Tetragonal Fr2PBr5 from first principles

The starting structure is a guess, made by putting other elements into another crystal's structure, with its cell estimated from like compounds, by learned potentials and a fit to DFT's volumes.

How was it computed?
Structure relaxed by r2SCAN in our DFT code. Also run on that structure: the hybrid HSE06 (our DFT code). Relaxed separately: PBEsol (our DFT code).

Computing times, on virtual CPUs of a shared AMD EPYC server
Method | k-points | One run
r2SCAN (our DFT code) | 4×4×4 | 60 s on 1 CPU
PBEsol (our DFT code) | 4×4×4 | 41 s on 1 CPU
r2SCAN+SOC (our DFT code) | 4×4×4 | 80 s on 4 CPUs
TASK (VASP) | 4×4×4 | not given
DD-RSH-CAM (VASP) | 2×2×2 | not given
HSE06 (our DFT code) | 2×2×2 | 54 s on 1 CPU
One run is the wall time to compute the 8-atom cell from scratch, at fixed geometry with those k-points, plus any analysis of its bands, orbitals and charges, which differs between methods. One run of DD-RSH-CAM (VASP) leaves out the run for its permittivity.

The formation energy's elemental references include the Br2 molecule and orthorhombic P.

Where are the atoms?
The crystal is tetragonal (I4mm). Its primitive cell in fractional coordinates:
a, b, c = 7.617, 7.617, 7.617 Å; α, β, γ = 115.56°, 115.56°, 97.87°
P 0.7678 0.7678 0
Br 0.9942 0.9942 0
Br 0.9761 0.524 0
Br 0.9761 0.9761 0.4522
Br 0.524 0.9761 0
Br 0.524 0.524 0.5478
Fr 0.4999 0.9999 0.5
Fr 0.9999 0.4999 0.5

What does the calculation predict?
Property | r2SCAN | HSE06 | PBEsol
Band gap (eV) | 2.68 | 3.24 | 2.33
Formation energy (eV/atom) | −1.306 | n/a | −1.196
Volume per atom (Å³) | 41.26 | n/a | 39.03
Mean static permittivity | 8.1 | n/a | n/a
Bulk modulus (GPa) | n/a | n/a | 10

In r2SCAN the gap is indirect; the valence edge is mainly Br p; the conduction edge is mainly P p and Br p. The hybrid DD-RSH-CAM in the program VASP disagrees on the band gap, giving 4.57 eV.

What is known of its stability?
At 0 K, r2SCAN finds no imaginary vibration at the zone centre, though PBEsol finds a vibration that is very soft or unstable.